Relaxed structures from a DFT study of interstitial O in SnO2 (P42/mnm)

They can include metastable forms, forms that only their symmetry keeps from distorting, and reference structures, such as a clean host or a free molecule. Many lattices were held, and may come from another functional. Learned potentials proposed many of the starting structures, and made any amorphous part.

A supercell with the defect (49 O and 24 Sn atoms, charge +1, net moment 1 μB), relaxed in HSE06:
73
Lattice="0 0 -9.602 -9.5191 0 3.2007 4.7596 9.5191 0" pbc="T T T"
O -0.857 1 -8.003
Sn -2.367 2.404 -8.001
O 0.928 3.848 -8.006
O -0.898 5.687 -7.993
Sn 2.341 7.094 -8.007
O 0.891 8.558 -7.997
O 3.358 8.145 -6.541
Sn -9.457 0.06 -6.382
O -3.304 1.415 -6.438
O -8.026 1.495 -6.411
O -6.224 3.342 -6.419
O -1.498 3.317 -6.386
Sn -4.755 4.777 -6.414
Sn 0.013 4.751 -6.387
O -3.29 6.213 -6.398
O 1.511 6.215 -6.376
O -1.447 8.043 -6.394
Sn -0.007 9.497 -6.401
Sn 2.583 7.324 -4.944
O -5.665 0.922 -4.805
O -0.938 0.887 -4.81
Sn -2.447 2.307 -4.834
Sn -7.107 2.409 -4.808
O 0.784 3.685 -4.796
O -3.864 3.803 -4.818
O -5.671 5.69 -4.813
O -0.912 5.658 -4.762
Sn -2.372 7.138 -4.798
O -3.766 8.642 -4.801
O 0.951 8.561 -4.79
O 1.632 5.86 -3.788
Sn -9.457 0.062 -3.225
O -3.339 1.404 -3.203
O -8 1.462 -3.208
O -1.593 3.169 -3.198
O -6.238 3.346 -3.191
Sn -0.223 4.545 -3.195
Sn -4.74 4.75 -3.219
O -3.283 6.201 -3.222
O -1.432 8.033 -3.181
O 3.293 8.069 -3.199
Sn -0.018 9.502 -3.188
O 1.132 6.298 -2.675
O -5.684 0.928 -1.586
O -0.942 0.889 -1.593
Sn -2.458 2.304 -1.565
Sn -7.13 2.39 -1.599
O -3.867 3.806 -1.599
O 0.879 3.815 -1.637
O -1.052 5.566 -1.596
O -5.578 5.774 -1.642
Sn -2.404 7.118 -1.598
O -3.867 8.579 -1.608
O 0.966 8.645 -1.564
Sn 2.538 7.329 -1.469
Sn -9.487 0.028 0.003
O -3.321 1.435 0.05
O -8.039 1.458 0.007
O -1.471 3.286 -0.018
O -6.249 3.369 -0.015
Sn -4.748 4.783 -0.014
Sn -0.008 4.759 -0.009
O -3.306 6.225 0.019
O 1.474 6.238 -0.031
O -1.465 8.046 -0.013
Sn -0.027 9.511 0.02
O 3.364 8.129 0.122
O -5.695 0.922 1.608
Sn -7.117 2.406 1.591
O -3.861 3.844 1.589
O -5.697 5.738 1.581
Sn -2.371 7.135 1.605
O -3.851 8.588 1.608

A supercell with the defect (49 O and 24 Sn atoms, charge +1, net moment 1 μB), relaxed in PBEsol:
73
Lattice="0 0 -9.602 -9.5191 0 3.2007 4.7596 9.5191 0" pbc="T T T"
O -0.833 1.032 -8.003
Sn -2.369 2.407 -7.998
O 0.908 3.827 -7.997
O -0.877 5.712 -7.983
Sn 2.339 7.092 -8.011
O 0.861 8.528 -7.999
O 3.322 8.183 -6.552
Sn -9.468 0.052 -6.383
O -3.278 1.391 -6.439
O -8.007 1.467 -6.404
O -1.521 3.348 -6.383
O -6.25 3.369 -6.416
Sn -4.757 4.78 -6.419
Sn 0.016 4.755 -6.376
O -3.269 6.193 -6.397
O 1.535 6.193 -6.369
O -1.466 8.071 -6.392
Sn -0.004 9.5 -6.399
Sn 2.581 7.34 -4.937
O -0.925 0.905 -4.805
O -5.643 0.951 -4.804
Sn -2.441 2.313 -4.831
Sn -7.107 2.411 -4.805
O 0.733 3.641 -4.787
O -3.894 3.773 -4.827
O -5.649 5.715 -4.814
O -0.867 5.704 -4.758
Sn -2.368 7.14 -4.798
O 0.92 8.537 -4.787
O -3.793 8.617 -4.801
O 1.816 5.761 -3.829
Sn -9.46 0.065 -3.224
O -7.974 1.438 -3.204
O -3.311 1.379 -3.204
O -1.631 3.223 -3.193
O -6.271 3.383 -3.184
Sn -0.214 4.57 -3.183
Sn -4.732 4.746 -3.225
O -3.245 6.165 -3.227
O -1.466 8.065 -3.178
O 3.273 8.1 -3.19
Sn -0.023 9.504 -3.189
O 1.167 6.199 -2.732
O -5.504 5.829 -1.659
O -0.922 0.919 -1.592
O -5.657 0.963 -1.583
Sn -2.459 2.304 -1.564
Sn -7.135 2.397 -1.595
O -3.899 3.774 -1.597
O 0.847 3.771 -1.617
O -1.025 5.606 -1.582
Sn -2.412 7.123 -1.597
O -3.899 8.554 -1.61
O 0.927 8.604 -1.574
Sn 2.505 7.303 -1.487
Sn -9.489 0.027 0.008
O -8.012 1.433 0.009
O -1.498 3.313 -0.017
O -6.285 3.409 -0.01
Sn -4.749 4.79 -0.019
Sn -0.013 4.755 0.002
O -3.283 6.205 0.025
O 1.483 6.207 -0.035
O -1.492 8.075 -0.012
Sn -0.029 9.51 0.019
O -3.294 1.402 0.054
O 3.326 8.147 0.108
O -5.672 0.949 1.611
Sn -7.121 2.403 1.598
O -3.887 3.819 1.584
O -5.681 5.752 1.579
Sn -2.368 7.14 1.608
O -3.872 8.566 1.61

A supercell with the defect (49 O and 24 Sn atoms, charge +1, net moment 1 μB), relaxed in RPBE:
73
Lattice="0 0 -9.602 -9.5191 0 3.2007 4.7596 9.5191 0" pbc="T T T"
O -0.802 1.068 -8.001
Sn -2.369 2.409 -7.999
O 0.883 3.795 -7.998
O -0.845 5.745 -7.983
Sn 2.336 7.092 -8.009
O 0.825 8.49 -7.999
O 3.278 8.222 -6.546
Sn -9.469 0.051 -6.382
O -7.98 1.436 -6.404
O -3.244 1.355 -6.441
O -6.282 3.406 -6.416
O -1.553 3.384 -6.382
Sn -4.759 4.782 -6.422
Sn 0.016 4.751 -6.378
O -3.241 6.161 -6.4
O 1.563 6.155 -6.362
O -1.498 8.11 -6.39
Sn 0.004 9.496 -6.394
Sn 2.583 7.316 -4.93
O -0.895 0.942 -4.802
O -5.61 0.979 -4.801
Sn -2.441 2.312 -4.831
Sn -7.103 2.41 -4.804
O 0.708 3.615 -4.785
O -3.933 3.732 -4.833
O -0.834 5.74 -4.766
O -5.619 5.753 -4.814
Sn -2.366 7.139 -4.8
O 0.896 8.489 -4.784
O -3.825 8.583 -4.798
O 1.896 5.689 -3.783
Sn -9.465 0.064 -3.223
O -3.276 1.338 -3.204
O -7.944 1.403 -3.205
O -1.67 3.266 -3.194
O -6.306 3.424 -3.183
Sn -0.223 4.586 -3.185
Sn -4.728 4.743 -3.229
O -3.203 6.12 -3.235
O -1.495 8.093 -3.175
O 3.249 8.125 -3.191
Sn -0.019 9.496 -3.188
O 1.148 6.229 -2.775
O -5.445 5.871 -1.669
O -5.626 0.999 -1.587
O -0.893 0.955 -1.595
Sn -2.459 2.302 -1.565
Sn -7.137 2.397 -1.598
O -3.932 3.737 -1.597
O 0.833 3.758 -1.625
O -1.013 5.628 -1.575
Sn -2.42 7.12 -1.598
O -3.926 8.527 -1.612
O 0.901 8.576 -1.566
Sn 2.5 7.303 -1.488
Sn -9.488 0.025 0.008
O -7.981 1.401 0.009
O -1.521 3.34 -0.018
O -6.3 3.43 -0.013
Sn -4.746 4.793 -0.023
Sn -0.012 4.755 0.001
O -3.254 6.174 0.033
O 1.507 6.178 -0.037
O -1.525 8.112 -0.015
Sn -0.034 9.516 0.021
O -3.262 1.366 0.057
O 3.294 8.181 0.109
O -5.641 0.984 1.617
Sn -7.122 2.405 1.6
O -3.918 3.784 1.581
O -5.667 5.773 1.574
Sn -2.362 7.144 1.609
O -3.901 8.534 1.612

A supercell with the defect (49 O and 24 Sn atoms, charge +1, net moment 1 μB), relaxed in r2SCAN:
73
Lattice="0 0 -9.602 -9.5191 0 3.2007 4.7596 9.5191 0" pbc="T T T"
O -0.868 0.991 -8.001
Sn -2.369 2.402 -8.002
O 0.94 3.857 -8.011
O -0.908 5.682 -7.996
Sn 2.342 7.094 -8.005
O 0.901 8.563 -7.995
O 3.361 8.132 -6.534
Sn -9.458 0.059 -6.383
O -3.31 1.419 -6.438
O -8.039 1.506 -6.415
O -6.212 3.335 -6.419
O -1.492 3.314 -6.389
Sn 0.01 4.747 -6.393
Sn -4.755 4.777 -6.416
O -3.298 6.22 -6.4
O 1.5 6.212 -6.37
O -1.435 8.037 -6.395
Sn -0.004 9.497 -6.397
Sn 2.568 7.304 -4.932
O -5.674 0.914 -4.803
O -0.946 0.88 -4.81
Sn -2.44 2.312 -4.832
Sn -7.106 2.408 -4.809
O 0.785 3.679 -4.807
O -3.852 3.81 -4.822
O -5.683 5.681 -4.813
O -0.916 5.66 -4.769
Sn -2.37 7.139 -4.8
O -3.754 8.649 -4.802
O 0.952 8.558 -4.785
O 1.639 5.83 -3.749
Sn -9.463 0.055 -3.224
O -3.346 1.417 -3.206
O -8.01 1.463 -3.214
O -1.569 3.168 -3.199
O -6.229 3.339 -3.191
Sn -0.201 4.561 -3.201
Sn -4.738 4.747 -3.222
O -3.296 6.21 -3.226
O -1.414 8.018 -3.177
O 3.305 8.062 -3.201
Sn -0.015 9.504 -3.185
O 1.08 6.377 -2.666
O -5.695 0.921 -1.585
O -0.954 0.878 -1.593
Sn -2.452 2.309 -1.568
Sn -7.134 2.386 -1.604
O -3.856 3.813 -1.601
O 0.903 3.839 -1.64
O -1.077 5.544 -1.595
O -5.588 5.765 -1.644
Sn -2.404 7.115 -1.599
O -3.853 8.585 -1.609
O 0.986 8.673 -1.558
Sn 2.538 7.329 -1.472
Sn -9.489 0.026 0.002
O -3.332 1.446 0.05
O -8.048 1.464 0.008
O -1.453 3.274 -0.018
O -6.244 3.365 -0.02
Sn -4.751 4.783 -0.015
Sn -0.008 4.76 -0.013
O -3.321 6.235 0.019
O 1.459 6.249 -0.035
O -1.45 8.035 -0.015
Sn -0.027 9.514 0.023
O 3.376 8.12 0.127
O -5.704 0.916 1.612
Sn -7.115 2.408 1.589
O -3.853 3.848 1.586
O -5.712 5.727 1.581
Sn -2.37 7.137 1.603
O -3.842 8.593 1.608
